Relaxed crystal structures

TaGa3 (I4/mmm), relaxed in PBE:
{"group": "I4/mmm", "cell": {"a": 3.829, "c": 8.756}, "sites": [["Ta", "2a", 0, 0, 0], ["Ga", "2b", 0, 0, 0.5], ["Ga", "4d", 0, 0.5, 0.25]]}

MoNi3 (I4/mmm), relaxed in PBE:
{"group": "I4/mmm", "cell": {"a": 3.581, "c": 7.428}, "sites": [["Mo", "2a", 0, 0, 0], ["Ni", "2b", 0, 0, 0.5], ["Ni", "4d", 0, 0.5, 0.25]]}

Fe2VSi (Fm-3m), no spin, relaxed in PBE:
{"group": "Fm-3m", "cell": {"a": 5.614}, "sites": [["Fe", "8c", 0.25, 0.25, 0.25], ["V", "4a", 0, 0, 0], ["Si", "4b", 0.5, 0.5, 0.5]]}

Mn2WSi (Fm-3m), relaxed in PBE:
{"group": "Fm-3m", "cell": {"a": 5.791}, "sites": [["Mn", "8c", 0.25, 0.25, 0.25], ["W", "4a", 0, 0, 0], ["Si", "4b", 0.5, 0.5, 0.5]]}

Mn2CrSi (Fm-3m), relaxed in PBE:
{"group": "Fm-3m", "cell": {"a": 5.594}, "sites": [["Mn", "8c", 0.25, 0.25, 0.25], ["Cr", "4a", 0, 0, 0], ["Si", "4b", 0.5, 0.5, 0.5]]}

VWMn2 (Fm-3m), relaxed in PBE:
{"group": "Fm-3m", "cell": {"a": 5.879}, "sites": [["V", "4a", 0, 0, 0], ["W", "4b", 0.5, 0.5, 0.5], ["Mn", "8c", 0.25, 0.25, 0.25]]}

VFe2B (Fm-3m), relaxed in PBE:
{"group": "Fm-3m", "cell": {"a": 5.364}, "sites": [["V", "4a", 0, 0, 0], ["Fe", "8c", 0.25, 0.25, 0.25], ["B", "4b", 0.5, 0.5, 0.5]]}
